Relaxed crystal structures

Sn2Sb2Te5 (P-3m1), relaxed in r2SCAN+rVV10:
{"group": "P-3m1", "cell": {"a": 4.369, "c": 17.587}, "sites": [["Sn", "2d", "1/3", "2/3", 0.1076], ["Sb", "2c", 0, 0, 0.3246], ["Te", "1a", 0, 0, 0], ["Te", "2d", "1/3", "2/3", 0.4179], ["Te", "2d", "1/3", "2/3", 0.7872]]}

Bi2Te3 (R-3m), no spin, relaxed in r2SCAN+rVV10:
{"group": "R-3m", "cell": {"a": 4.393, "c": 31.468}, "sites": [["Bi", "6c", 0, 0, 0.3982], ["Te", "3a", 0, 0, 0], ["Te", "6c", 0, 0, 0.2141]]}

Sn2Sb2Te5 (P-3m1), relaxed in LDA:
{"group": "P-3m1", "cell": {"a": 4.32, "c": 16.997}, "sites": [["Sn", "2d", "1/3", "2/3", 0.1094], ["Sb", "2c", 0, 0, 0.3301], ["Te", "1a", 0, 0, 0], ["Te", "2d", "1/3", "2/3", 0.427], ["Te", "2d", "1/3", "2/3", 0.7833]]}

Sn3Te4 (R-3m), relaxed in r2SCAN+rVV10:
{"group": "R-3m", "cell": {"a": 4.28, "c": 42.069}, "sites": [["Sn", "3a", 0, 0, 0], ["Sn", "6c", 0, 0, 0.4257], ["Te", "6c", 0, 0, 0.131], ["Te", "6c", 0, 0, 0.2901]]}

Ag2CdSnTe2Se2 (Fmm2), relaxed in r2SCAN+rVV10:
{"group": "Fmm2", "cell": {"a": 8.651, "b": 8.917, "c": 12.577}, "sites": [["Ag", "8b", 0.25, 0.25, 0], ["Cd", "4a", 0, 0, 0.227], ["Sn", "4a", 0, 0, 0.733], ["Te", "8c", 0, 0.2483, 0.8635], ["Se", "8d", 0.2396, 0, 0.6099]]}

Ag2CdSnTe2Se2 (C2), relaxed in r2SCAN+rVV10:
{"group": "C2", "cell": {"a": 8.963, "b": 12.235, "c": 6.341, "beta": 135.72}, "sites": [["Ag", "2a", 0, 0, 0], ["Ag", "2b", 0, 0.2786, 0.5], ["Cd", "2b", 0, 0.7701, 0.5], ["Sn", "2a", 0, 0.5092, 0], ["Te", "4c", 0.2398, 0.1366, 0.9862], ["Se", "4c", 0.2596, 0.8888, 0.5218]]}
